Relaxed structures from a DFT study of the C vacancy at the Si core of the basal 30° Shockley partial in SiC (P63mc)

They can include metastable forms and reference structures, such as a clean host or a free molecule. Learned potentials proposed many of the starting structures, and made any amorphous part.

The defect in the dipole's cell (C447Si448), relaxed in r2SCAN:
895
Lattice="19.1785 -20.1684 -0.681 18.2296 20.1684 0.7312 0 0 12.3107" pbc="T T T"
Si 11.868 0.264 0.043
C 19.037 -2.833 0.143
C 24.31 -2.792 0.101
Si 20.796 -2.196 0.106
C 15.393 -0.33 0.079
C 17.268 -17.958 0.199
Si 20.835 -17.332 0.201
C 20.893 -5.352 0.231
Si 19.101 -4.727 0.219
Si 15.489 -2.219 0.185
Si 26.019 -2.03 0.225
C 15.551 -15.437 0.288
C 20.887 -15.441 0.253
Si 19.113 -14.809 0.263
C 19.141 -12.913 0.292
C 24.502 -12.924 0.319
Si 15.584 -12.29 0.324
Si 20.925 -12.288 0.294
C 15.592 -10.405 0.323
C 20.932 -10.397 0.303
Si 17.369 -9.772 0.3
Si 22.713 -9.76 0.326
C 17.362 -7.879 0.28
C 22.705 -7.86 0.318
Si 15.582 -7.261 0.294
Si 20.917 -7.242 0.28
C 15.562 -5.376 0.265
Si 13.781 -4.756 0.307
Si 24.452 -4.67 0.273
C 13.74 -2.863 0.271
Si 10.25 -2.318 0.335
C 13.805 -12.906 0.362
C 10.258 -10.391 0.424
C 26.289 -10.399 0.395
Si 12.037 -9.775 0.373
C 12.034 -7.893 0.353
Si 10.254 -7.286 0.415
Si 26.291 -7.194 0.425
C 10.25 -5.413 0.419
C 26.292 -5.237 0.416
Si 28.072 -9.767 0.463
C 28.07 -7.85 0.5
Si 8.48 -4.785 0.495
C 8.486 -2.906 0.536
C 31.677 -5.353 0.62
Si 29.899 -4.711 0.571
Si 8.667 0.248 0.592
C 3.221 -2.844 0.672
C 29.897 -2.814 0.665
Si 4.999 -2.221 0.654
Si 31.748 -2.193 0.729
C 5.073 -0.327 0.752
Si 3.325 0.313 0.783
Si 35.421 0.32 0.849
C 31.873 -0.302 0.854
Si 30.129 0.327 0.918
C 3.425 2.204 0.879
Si 7.05 2.788 0.941
C 8.847 2.115 0.991
C 30.194 2.229 1.032
Si 33.737 2.843 0.968
C 7.09 4.686 1
Si 5.303 5.34 0.969
Si 7.112 7.862 1.047
Si 28.475 2.972 1.132
Si 10.698 5.296 1.125
Si 32.015 5.371 1.07
C 10.691 7.211 1.13
C 28.489 4.828 1.155
Si 26.708 5.423 1.229
C 26.708 7.299 1.225
Si 12.474 7.85 1.211
Si 28.488 7.904 1.167
C 12.468 9.75 1.224
Si 24.927 10.4 1.224
C 24.93 12.281 1.221
C 24.985 2.285 1.294
C 12.497 4.683 1.259
C 23.176 4.763 1.309
Si 16.077 5.349 1.325
Si 21.4 5.377 1.333
C 16.053 7.245 1.285
C 21.382 7.268 1.304
Si 17.828 7.876 1.303
Si 23.153 7.898 1.278
C 17.82 9.765 1.294
C 23.15 9.778 1.263
Si 14.252 10.387 1.269
Si 19.598 10.399 1.293
C 14.257 12.289 1.293
C 19.606 12.293 1.302
Si 12.478 12.918 1.264
Si 17.831 12.914 1.314
Si 23.16 12.909 1.27
C 17.856 14.804 1.348
C 23.175 14.792 1.303
Si 21.412 15.431 1.342
Si 25.049 0.399 1.389
C 14.339 2.189 1.417
C 19.703 2.218 1.413
Si 12.523 2.785 1.351
Si 17.916 2.837 1.417
Si 23.213 2.879 1.352
C 17.864 4.726 1.352
Si 16.085 15.436 1.352
C 16.135 17.332 1.416
Si 17.925 17.964 1.428
C 23.328 -0.286 1.49
Si 19.802 0.322 1.517
C 18.002 19.859 1.504
Si 23.453 -2.178 1.634
C 18.055 -0.321 1.562
Si 14.451 0.298 1.593
C 19.931 -17.959 1.726
Si 18.166 -17.329 1.746
C 16.39 -2.846 1.725
C 21.696 -2.821 1.671
Si 18.145 -2.209 1.675
C 12.662 -0.352 1.69
C 18.215 -15.44 1.797
Si 16.445 -14.807 1.826
Si 21.792 -14.814 1.801
C 21.819 -12.915 1.831
Si 18.251 -12.29 1.835
C 18.26 -10.402 1.839
Si 20.039 -9.767 1.838
C 14.695 -7.882 1.843
C 20.03 -7.871 1.821
Si 18.247 -7.252 1.812
C 18.224 -5.364 1.773
C 23.577 -5.336 1.81
Si 16.44 -4.739 1.786
Si 21.774 -4.716 1.765
Si 12.827 -2.234 1.803
C 16.471 -12.914 1.855
Si 12.923 -12.277 1.911
Si 23.607 -12.292 1.855
C 12.928 -10.399 1.904
C 23.611 -10.393 1.873
Si 14.702 -9.772 1.865
Si 25.395 -9.758 1.924
C 25.39 -7.841 1.939
Si 12.914 -7.267 1.88
Si 23.594 -7.228 1.861
C 12.894 -5.38 1.863
Si 11.114 -4.758 1.941
C 11.066 -2.832 1.949
Si 9.365 -9.775 1.971
C 9.363 -7.899 1.959
Si 7.59 -7.276 2.02
C 7.598 -5.4 2.045
Si 27.255 -4.731 2.005
Si 28.982 -7.252 2.06
C 29.021 -5.349 2.097
Si 5.839 -4.75 2.107
Si 7.665 -2.259 2.118
Si 32.592 -4.729 2.183
C 5.876 -2.856 2.166
Si 2.349 -2.208 2.223
C 7.825 -0.367 2.196
C 32.64 -2.831 2.256
Si 29.144 -2.211 2.294
Si 34.439 -2.203 2.283
C 2.42 -0.313 2.299
Si 0.667 0.319 2.324
Si 6.025 0.288 2.28
Si 27.633 0.55 2.315
C 34.521 -0.308 2.377
Si 32.761 0.327 2.416
C 6.125 2.176 2.448
Si 4.344 2.821 2.434
C 29.261 -0.324 2.479
C 32.843 2.216 2.502
C 4.394 4.714 2.492
Si 9.78 2.727 2.621
Si 31.088 2.854 2.57
C 9.791 4.646 2.628
C 31.123 4.745 2.614
Si 8.001 5.31 2.564
C 8.008 7.223 2.591
C 27.62 2.366 2.69
Si 29.368 5.416 2.688
C 29.376 7.294 2.698
Si 9.794 7.848 2.659
C 9.79 9.754 2.69
Si 26.252 -2.128 2.768
Si 25.85 2.921 2.808
C 25.828 4.794 2.786
Si 13.395 5.327 2.8
Si 24.054 5.398 2.833
C 13.376 7.229 2.764
C 18.721 7.255 2.848
C 24.043 7.284 2.814
Si 15.156 7.863 2.813
Si 20.494 7.885 2.843
Si 25.818 7.904 2.771
C 15.147 9.756 2.812
C 20.487 9.771 2.829
C 25.816 9.778 2.755
Si 11.577 10.382 2.757
Si 16.929 10.392 2.832
Si 22.263 10.403 2.808
C 11.584 12.287 2.79
C 16.937 12.289 2.848
C 22.269 12.291 2.811
Si 15.159 12.911 2.842
Si 20.498 12.915 2.842
C 26.057 -0.236 2.91
C 11.606 2.135 2.894
C 22.354 2.233 2.911
Si 15.238 2.823 2.944
Si 20.575 2.849 2.938
C 15.19 4.712 2.865
C 20.526 4.737 2.884
Si 18.745 5.361 2.884
C 15.186 14.804 2.877
C 20.519 14.802 2.875
Si 18.752 15.435 2.897
Si 22.445 0.337 3.018
C 17.036 2.206 2.965
C 18.797 17.329 2.956
C 15.402 -0.334 3.123
C 20.697 -0.309 3.074
Si 17.148 0.311 3.077
C 19.045 -2.833 3.229
C 24.469 -2.796 3.16
Si 20.809 -2.196 3.196
C 17.269 -17.958 3.276
Si 20.836 -17.333 3.277
C 20.888 -15.442 3.331
Si 19.113 -14.809 3.341
C 15.562 -5.376 3.34
C 20.895 -5.353 3.313
Si 19.103 -4.728 3.3
Si 24.487 -4.689 3.335
C 13.741 -2.867 3.328
Si 15.49 -2.223 3.251
Si 11.79 0.254 3.291
C 15.552 -15.436 3.365
C 13.806 -12.906 3.439
C 19.141 -12.914 3.37
C 24.499 -12.922 3.396
Si 15.585 -12.29 3.4
Si 20.925 -12.289 3.371
C 15.593 -10.405 3.398
C 20.932 -10.397 3.381
Si 12.037 -9.775 3.449
Si 17.369 -9.773 3.377
Si 22.714 -9.762 3.405
C 12.034 -7.893 3.43
C 17.362 -7.88 3.356
C 22.706 -7.861 3.396
Si 15.583 -7.262 3.372
Si 20.918 -7.243 3.359
Si 13.782 -4.758 3.38
C 10.257 -10.39 3.502
C 26.289 -10.403 3.472
Si 28.074 -9.776 3.543
Si 10.253 -7.287 3.483
Si 26.293 -7.225 3.494
C 10.248 -5.416 3.489
C 26.291 -5.309 3.483
C 28.074 -7.865 3.576
Si 8.476 -4.791 3.584
C 8.473 -2.917 3.646
Si 10.228 -2.317 3.596
C 31.7 -5.367 3.703
Si 29.934 -4.726 3.681
C 3.221 -2.844 3.744
Si 5 -2.221 3.723
C 30.015 -2.835 3.787
Si 31.792 -2.193 3.821
C 5.082 -0.326 3.795
Si 3.329 0.313 3.84
Si 8.592 0.263 3.842
C 31.864 -0.299 3.95
Si 35.424 0.32 3.927
Si 30.1 0.34 4.032
C 3.427 2.203 3.953
Si 7.036 2.803 4.027
Si 33.738 2.844 4.045
Si 5.299 5.344 4.047
C 8.812 2.139 4.087
C 30.202 2.231 4.112
C 7.082 4.696 4.08
Si 32.017 5.371 4.146
Si 7.111 7.86 4.125
C 10.216 -0.507 4.157
Si 28.472 2.923 4.22
C 28.485 4.799 4.237
Si 10.699 5.296 4.2
C 10.691 7.21 4.207
Si 28.487 7.906 4.245
C 12.502 4.687 4.33
Si 26.712 5.414 4.308
C 26.71 7.295 4.303
Si 12.475 7.847 4.289
C 12.47 9.746 4.304
C 23.15 9.777 4.34
Si 14.255 10.383 4.347
Si 24.927 10.4 4.301
C 24.93 12.282 4.298
Si 12.487 12.909 4.346
Si 23.16 12.909 4.345
C 25.006 2.245 4.364
Si 12.536 2.795 4.423
Si 23.23 2.859 4.426
C 17.863 4.724 4.43
C 23.185 4.75 4.386
Si 16.075 5.347 4.403
Si 21.406 5.371 4.41
C 16.052 7.243 4.363
C 21.385 7.264 4.382
Si 17.828 7.874 4.381
Si 23.155 7.897 4.356
C 17.82 9.764 4.373
Si 19.598 10.398 4.371
C 14.264 12.283 4.372
C 19.606 12.292 4.38
Si 17.832 12.913 4.393
C 17.858 14.803 4.427
C 23.175 14.793 4.375
Si 16.088 15.435 4.432
Si 21.412 15.432 4.417
C 23.377 -0.295 4.548
Si 25.138 0.336 4.456
C 14.355 2.191 4.488
C 19.702 2.216 4.492
Si 17.914 2.835 4.495
C 16.138 17.331 4.495
Si 17.927 17.963 4.506
C 18.039 -0.319 4.642
Si 19.796 0.32 4.595
C 18.004 19.859 4.583
C 21.759 -2.818 4.737
Si 23.552 -2.176 4.707
C 12.845 -0.367 4.746
Si 14.534 0.297 4.655
C 19.933 -17.96 4.804
Si 18.167 -17.33 4.824
Si 21.792 -4.713 4.838
C 16.381 -2.843 4.803
Si 18.141 -2.208 4.752
C 18.215 -15.44 4.875
Si 16.445 -14.807 4.904
Si 21.789 -14.81 4.88
C 16.47 -12.913 4.932
C 21.817 -12.913 4.909
Si 18.251 -12.29 4.913
Si 23.606 -12.293 4.933
C 18.26 -10.402 4.916
Si 14.707 -9.778 4.942
Si 20.038 -9.767 4.916
C 14.705 -7.895 4.92
C 20.03 -7.871 4.899
Si 18.246 -7.253 4.89
Si 23.601 -7.227 4.937
C 12.927 -5.419 4.94
C 18.221 -5.364 4.85
C 23.592 -5.331 4.882
Si 16.436 -4.738 4.864
C 27.277 -2.772 4.932
Si 12.872 -2.261 4.876
Si 12.924 -12.276 4.988
C 12.929 -10.398 4.981
C 23.611 -10.395 4.951
Si 9.366 -9.771 5.049
Si 25.395 -9.761 5.003
C 9.365 -7.891 5.037
C 25.391 -7.849 5.016
Si 12.93 -7.287 4.957
Si 11.154 -4.838 5.015
Si 27.219 -4.643 5.026
C 11.166 -3.009 5.018
Si 7.589 -7.278 5.099
Si 28.977 -7.236 5.136
C 7.59 -5.405 5.125
C 28.995 -5.344 5.163
Si 5.829 -4.756 5.185
C 5.843 -2.869 5.246
Si 7.602 -2.251 5.2
Si 32.6 -4.73 5.266
C 32.664 -2.835 5.345
Si 2.356 -2.208 5.301
Si 29.034 -2.172 5.281
C 7.614 -0.357 5.297
Si 34.449 -2.203 5.368
C 2.439 -0.313 5.376
Si 0.676 0.318 5.402
Si 5.928 0.304 5.372
C 29.176 -0.275 5.54
C 34.531 -0.307 5.454
Si 32.777 0.329 5.488
C 6.101 2.189 5.529
Si 4.333 2.833 5.515
C 32.848 2.219 5.58
Si 31.094 2.859 5.645
C 4.388 4.722 5.57
Si 8.002 5.311 5.641
Si 9.799 2.74 5.688
C 9.796 4.653 5.706
C 31.126 4.748 5.69
C 8.008 7.222 5.669
Si 9.794 7.846 5.739
C 27.595 2.366 5.769
Si 29.37 5.418 5.757
C 13.375 7.226 5.844
C 29.377 7.295 5.772
Si 25.818 7.905 5.847
C 9.79 9.751 5.77
C 25.817 9.78 5.832
Si 11.575 10.385 5.835
C 10.243 -0.515 5.898
Si 25.839 2.919 5.878
C 15.188 4.712 5.945
C 25.822 4.793 5.863
Si 13.393 5.324 5.881
Si 24.052 5.398 5.91
C 18.722 7.254 5.926
C 24.043 7.284 5.891
Si 15.155 7.862 5.892
Si 20.495 7.884 5.92
C 15.147 9.755 5.891
C 20.488 9.77 5.907
Si 16.929 10.391 5.911
Si 22.264 10.403 5.885
C 11.58 12.289 5.867
C 16.938 12.288 5.927
C 22.27 12.292 5.889
Si 15.161 12.91 5.921
Si 20.498 12.915 5.92
C 25.96 -0.292 6.017
C 11.637 2.154 5.954
C 17.032 2.206 6.046
C 22.362 2.226 5.984
Si 15.234 2.822 6.024
Si 20.58 2.845 6.012
C 20.529 4.735 5.96
Si 18.746 5.359 5.96
C 15.192 14.801 5.958
C 20.521 14.802 5.953
Si 18.754 15.436 5.975
C 18.8 17.331 6.035
C 20.711 -0.312 6.14
Si 22.465 0.329 6.08
Si 27.596 0.546 6.136
C 15.392 -0.33 6.233
Si 11.867 0.264 6.198
Si 17.142 0.311 6.173
C 19.058 -2.833 6.296
C 24.449 -2.8 6.303
Si 15.488 -2.219 6.339
Si 20.83 -2.199 6.26
Si 26.234 -2.145 6.306
C 17.269 -17.958 6.355
Si 20.834 -17.332 6.357
C 15.551 -15.436 6.444
C 20.887 -15.441 6.409
Si 19.112 -14.809 6.419
C 19.141 -12.913 6.448
Si 20.926 -12.289 6.449
C 17.362 -7.88 6.435
Si 15.582 -7.262 6.45
Si 20.92 -7.242 6.435
C 15.561 -5.377 6.42
C 20.901 -5.351 6.385
Si 19.108 -4.728 6.373
Si 24.485 -4.693 6.425
C 13.739 -2.863 6.425
C 13.805 -12.906 6.517
C 24.502 -12.925 6.474
Si 15.584 -12.29 6.48
C 15.593 -10.405 6.479
C 20.933 -10.397 6.459
Si 12.037 -9.775 6.528
Si 17.369 -9.773 6.456
Si 22.715 -9.76 6.482
C 12.033 -7.893 6.508
C 22.709 -7.858 6.473
C 26.29 -5.302 6.54
Si 13.781 -4.756 6.462
Si 10.249 -2.318 6.49
C 10.258 -10.391 6.579
C 26.289 -10.403 6.551
Si 28.073 -9.77 6.62
Si 10.253 -7.286 6.57
Si 26.291 -7.208 6.567
C 10.249 -5.414 6.574
C 28.071 -7.86 6.652
Si 8.479 -4.785 6.65
Si 29.906 -4.703 6.733
C 8.486 -2.906 6.691
Si 8.667 0.248 6.748
C 31.684 -5.356 6.777
C 3.22 -2.844 6.828
C 29.962 -2.808 6.813
Si 4.998 -2.221 6.809
Si 31.764 -2.196 6.881
C 5.073 -0.326 6.907
Si 3.325 0.313 6.938
C 31.885 -0.299 7.011
Si 35.423 0.321 7.006
C 3.425 2.203 7.034
Si 30.145 0.34 7.082
C 8.847 2.115 7.146
Si 7.05 2.788 7.097
Si 33.738 2.844 7.124
Si 5.303 5.339 7.124
C 30.202 2.24 7.185
C 7.09 4.686 7.156
Si 32.016 5.372 7.225
Si 7.112 7.861 7.203
Si 28.479 2.969 7.291
C 28.49 4.826 7.311
Si 10.698 5.296 7.281
C 10.691 7.21 7.287
Si 28.488 7.904 7.322
C 24.998 2.251 7.448
C 12.497 4.683 7.415
Si 26.709 5.421 7.383
C 16.053 7.244 7.441
C 26.708 7.298 7.378
Si 12.474 7.85 7.368
Si 23.154 7.897 7.433
C 12.468 9.749 7.382
C 23.15 9.777 7.418
Si 14.252 10.386 7.425
Si 19.599 10.398 7.448
Si 24.927 10.4 7.379
C 14.259 12.287 7.449
C 24.93 12.281 7.377
Si 12.479 12.918 7.42
Si 23.16 12.909 7.425
Si 12.523 2.785 7.507
Si 23.223 2.863 7.505
C 17.864 4.726 7.507
C 23.182 4.753 7.464
Si 16.077 5.348 7.48
Si 21.404 5.372 7.488
C 21.384 7.265 7.46
Si 17.829 7.875 7.459
C 17.82 9.764 7.451
C 19.606 12.292 7.458
Si 17.832 12.914 7.471
C 17.858 14.803 7.506
C 23.175 14.792 7.458
Si 16.088 15.436 7.512
Si 21.412 15.431 7.497
C 23.341 -0.297 7.649
Si 25.075 0.348 7.558
C 14.339 2.189 7.572
C 19.703 2.216 7.565
Si 17.916 2.837 7.57
C 16.141 17.332 7.579
Si 17.927 17.964 7.587
C 18.055 -0.322 7.712
Si 14.45 0.298 7.748
Si 19.803 0.32 7.665
C 18.004 19.859 7.661
C 21.732 -2.82 7.825
Si 18.146 -2.21 7.822
Si 23.507 -2.18 7.806
C 12.661 -0.352 7.845
C 19.931 -17.959 7.883
Si 18.166 -17.329 7.902
C 18.225 -5.365 7.924
Si 16.441 -4.739 7.939
Si 21.785 -4.715 7.918
C 16.39 -2.847 7.875
C 18.215 -15.44 7.953
Si 16.445 -14.807 7.982
Si 21.792 -14.814 7.957
C 16.471 -12.914 8.01
C 21.819 -12.914 7.986
Si 18.251 -12.29 7.991
Si 23.607 -12.291 8.01
C 18.26 -10.402 7.994
C 23.611 -10.393 8.028
Si 14.703 -9.772 8.02
Si 20.039 -9.767 7.993
C 14.695 -7.882 7.998
C 20.032 -7.871 7.975
Si 12.913 -7.267 8.035
Si 18.248 -7.253 7.966
Si 23.6 -7.225 8.018
C 12.894 -5.38 8.018
C 23.586 -5.33 7.968
C 27.209 -2.716 8.006
Si 12.826 -2.235 7.958
Si 12.923 -12.277 8.067
C 12.928 -10.399 8.059
Si 9.365 -9.774 8.126
Si 25.395 -9.755 8.081
C 9.363 -7.899 8.114
C 25.391 -7.842 8.094
Si 11.113 -4.758 8.096
Si 27.194 -4.644 8.087
C 11.066 -2.832 8.104
Si 7.59 -7.276 8.175
Si 28.969 -7.223 8.209
C 7.598 -5.4 8.2
C 28.978 -5.32 8.235
Si 5.839 -4.75 8.262
Si 32.585 -4.724 8.34
C 5.876 -2.856 8.322
Si 7.665 -2.259 8.273
Si 29.048 -2.162 8.336
C 32.635 -2.827 8.419
Si 2.349 -2.208 8.38
Si 34.434 -2.202 8.445
C 7.825 -0.367 8.351
Si 6.025 0.288 8.436
C 2.42 -0.313 8.456
C 34.523 -0.307 8.535
Si 0.667 0.319 8.481
Si 27.629 0.551 8.497
C 29.269 -0.292 8.624
Si 32.764 0.327 8.573
C 6.125 2.176 8.604
Si 4.344 2.821 8.59
C 4.394 4.715 8.648
C 32.844 2.218 8.659
Si 31.09 2.859 8.726
Si 8.001 5.311 8.72
C 8.008 7.224 8.748
Si 9.78 2.727 8.776
C 9.791 4.646 8.784
C 31.124 4.748 8.77
Si 29.369 5.418 8.843
Si 9.793 7.849 8.816
C 9.789 9.755 8.847
C 27.615 2.372 8.852
C 25.827 4.798 8.938
C 13.376 7.229 8.921
C 29.376 7.296 8.853
Si 25.818 7.904 8.924
C 25.816 9.778 8.909
Si 11.571 10.391 8.912
C 11.572 12.298 8.943
C 11.606 2.135 9.05
Si 25.847 2.927 8.956
C 15.19 4.713 9.02
C 20.524 4.738 9.038
Si 13.395 5.328 8.956
Si 18.744 5.361 9.038
Si 24.052 5.401 8.987
C 18.721 7.255 9.003
C 24.042 7.285 8.969
Si 15.155 7.864 8.969
Si 20.493 7.885 8.997
C 15.146 9.757 8.969
C 20.487 9.771 8.984
Si 16.928 10.393 8.988
Si 22.263 10.403 8.962
C 16.935 12.29 9.005
C 22.269 12.291 8.966
Si 15.156 12.914 8.997
Si 20.498 12.915 8.997
C 15.182 14.806 9.035
C 20.519 14.802 9.031
C 26.038 -0.236 9.123
C 17.036 2.206 9.119
C 22.349 2.234 9.061
Si 15.238 2.823 9.099
Si 20.572 2.849 9.09
Si 18.753 15.435 9.054
C 18.798 17.33 9.115
C 20.687 -0.309 9.22
Si 17.147 0.31 9.229
Si 22.432 0.339 9.166
Si 20.796 -2.198 9.336
C 15.401 -0.335 9.277
C 17.269 -17.958 9.433
Si 20.836 -17.332 9.433
C 19.036 -2.834 9.373
C 24.435 -2.781 9.39
Si 15.489 -2.223 9.403
Si 11.79 0.254 9.446
C 15.551 -15.436 9.521
C 20.888 -15.441 9.486
Si 19.113 -14.809 9.496
C 19.141 -12.913 9.525
Si 20.926 -12.288 9.526
C 20.933 -10.397 9.536
Si 17.369 -9.772 9.532
C 17.362 -7.88 9.511
Si 15.583 -7.262 9.526
Si 20.918 -7.243 9.513
C 15.562 -5.376 9.494
C 20.895 -5.354 9.463
Si 13.782 -4.758 9.534
Si 19.102 -4.728 9.451
Si 24.478 -4.681 9.507
C 13.741 -2.868 9.482
Si 26.218 -2.101 9.454
C 13.806 -12.906 9.596
C 24.5 -12.921 9.552
Si 15.584 -12.29 9.556
C 15.593 -10.405 9.553
C 26.289 -10.397 9.629
Si 12.037 -9.775 9.604
Si 22.715 -9.76 9.559
C 12.034 -7.893 9.585
C 22.708 -7.86 9.552
Si 10.253 -7.287 9.638
Si 26.289 -7.196 9.644
C 10.248 -5.416 9.645
C 26.286 -5.283 9.624
C 10.257 -10.389 9.657
Si 28.072 -9.765 9.696
C 28.068 -7.852 9.729
Si 8.477 -4.791 9.739
Si 29.89 -4.697 9.811
C 8.474 -2.917 9.802
Si 10.228 -2.316 9.751
C 31.671 -5.35 9.854
C 3.222 -2.844 9.9
C 29.917 -2.801 9.901
Si 5.001 -2.221 9.879
Si 31.737 -2.188 9.961
C 5.082 -0.326 9.951
Si 3.329 0.313 9.995
Si 8.593 0.263 9.997
C 31.857 -0.295 10.104
Si 35.423 0.32 10.083
C 3.428 2.203 10.109
Si 30.098 0.35 10.17
C 8.812 2.139 10.242
Si 7.036 2.804 10.182
Si 33.738 2.844 10.201
C 7.082 4.697 10.235
Si 5.3 5.345 10.203
C 10.217 -0.507 10.313
C 30.2 2.238 10.268
Si 32.016 5.371 10.303
Si 7.111 7.864 10.281
Si 28.469 2.93 10.376
C 28.484 4.805 10.392
Si 10.7 5.297 10.355
C 10.691 7.212 10.363
Si 12.474 7.851 10.444
Si 28.487 7.907 10.4
C 24.983 2.292 10.513
C 12.502 4.687 10.486
C 23.175 4.764 10.54
Si 26.711 5.42 10.461
C 16.052 7.244 10.518
C 21.382 7.269 10.537
C 26.709 7.298 10.457
Si 17.828 7.876 10.537
Si 23.153 7.899 10.51
C 12.466 9.753 10.459
C 17.819 9.765 10.528
C 23.15 9.778 10.495
Si 14.25 10.389 10.502
Si 19.598 10.399 10.526
Si 24.927 10.401 10.456
C 14.255 12.29 10.526
C 19.605 12.293 10.536
C 24.93 12.282 10.453
Si 12.473 12.923 10.497
Si 17.83 12.915 10.548
Si 23.16 12.909 10.501
C 23.176 14.793 10.531
Si 25.077 0.411 10.601
C 14.356 2.19 10.644
C 19.7 2.217 10.645
Si 12.537 2.795 10.578
Si 17.912 2.835 10.649
Si 23.212 2.88 10.578
C 17.862 4.725 10.585
Si 16.075 5.347 10.558
Si 21.4 5.378 10.565
C 17.855 14.805 10.583
Si 16.084 15.437 10.588
Si 21.412 15.432 10.573
C 23.336 -0.278 10.701
Si 19.789 0.322 10.747
C 16.132 17.332 10.655
Si 17.923 17.964 10.664
C 18.003 19.859 10.74
C 18.035 -0.32 10.795
Si 14.536 0.296 10.81
C 21.692 -2.817 10.887
Si 18.135 -2.209 10.902
Si 23.45 -2.166 10.86
C 12.846 -0.367 10.901
C 19.933 -17.96 10.96
Si 18.167 -17.33 10.979
C 18.215 -15.44 11.031
Si 21.79 -14.809 11.035
Si 18.245 -7.252 11.044
C 18.22 -5.364 11.004
C 23.581 -5.333 11.043
Si 16.434 -4.738 11.018
Si 21.776 -4.711 10.993
C 16.377 -2.843 10.956
Si 12.873 -2.262 11.031
Si 16.445 -14.807 11.06
C 16.47 -12.913 11.088
C 21.819 -12.911 11.065
Si 12.924 -12.275 11.144
Si 18.251 -12.29 11.068
Si 23.608 -12.29 11.088
C 12.929 -10.397 11.137
C 18.259 -10.402 11.072
C 23.613 -10.39 11.107
Si 14.707 -9.778 11.097
Si 20.038 -9.767 11.071
C 14.706 -7.894 11.076
C 20.029 -7.871 11.054
Si 12.931 -7.287 11.112
Si 23.596 -7.223 11.095
C 12.928 -5.419 11.095
C 27.157 -2.7 11.148
Si 9.366 -9.77 11.205
Si 25.397 -9.75 11.16
C 9.366 -7.89 11.193
C 25.394 -7.827 11.177
Si 11.154 -4.838 11.17
Si 27.183 -4.621 11.181
C 11.167 -3.009 11.173
Si 7.589 -7.278 11.255
Si 28.965 -7.22 11.286
C 7.591 -5.405 11.28
C 28.968 -5.315 11.317
Si 5.83 -4.756 11.341
Si 32.583 -4.726 11.413
C 5.844 -2.869 11.401
Si 7.602 -2.251 11.355
Si 28.984 -2.141 11.431
C 32.624 -2.831 11.491
Si 2.356 -2.208 11.456
Si 34.43 -2.202 11.52
C 7.614 -0.357 11.452
C 2.438 -0.312 11.531
Si 5.929 0.304 11.527
C 34.525 -0.308 11.609
Si 0.675 0.318 11.557
Si 32.77 0.327 11.64
C 29.157 -0.262 11.682
C 6.101 2.19 11.684
C 32.845 2.217 11.737
Si 4.333 2.833 11.67
C 4.388 4.723 11.726
Si 9.799 2.74 11.843
Si 31.091 2.856 11.8
C 31.124 4.746 11.848
Si 8.002 5.312 11.796
C 8.008 7.224 11.825
C 27.585 2.379 11.923
C 9.796 4.653 11.861
Si 29.37 5.421 11.913
C 29.377 7.297 11.928
Si 9.794 7.85 11.893
C 9.788 9.757 11.924
Si 25.829 2.94 12.031
C 25.819 4.807 12.018
Si 13.393 5.324 12.036
C 13.375 7.227 11.998
C 24.041 7.289 12.046
Si 15.154 7.864 12.046
Si 25.818 7.906 12.002
C 15.145 9.757 12.045
C 25.817 9.781 11.987
Si 11.571 10.392 11.989
Si 22.264 10.404 12.04
C 11.57 12.301 12.022
C 22.27 12.293 12.044
C 10.244 -0.515 12.053
C 25.891 -0.199 12.135
C 11.637 2.154 12.109
C 22.353 2.239 12.141
C 15.188 4.712 12.101
C 20.524 4.739 12.116
Si 18.744 5.362 12.116
Si 24.047 5.406 12.065
C 18.72 7.256 12.081
Si 20.493 7.887 12.075
C 20.487 9.772 12.062
Si 16.927 10.393 12.065
C 16.934 12.29 12.082
Si 15.156 12.914 12.074
Si 20.498 12.916 12.075
C 15.18 14.807 12.111
C 20.521 14.803 12.108
Si 18.753 15.436 12.13
Si 22.442 0.344 12.237
C 17.033 2.206 12.202
Si 15.234 2.822 12.18
Si 20.573 2.851 12.169
C 18.801 17.331 12.19
C 20.695 -0.308 12.298
Si 17.143 0.311 12.329
Si 27.571 0.556 12.275
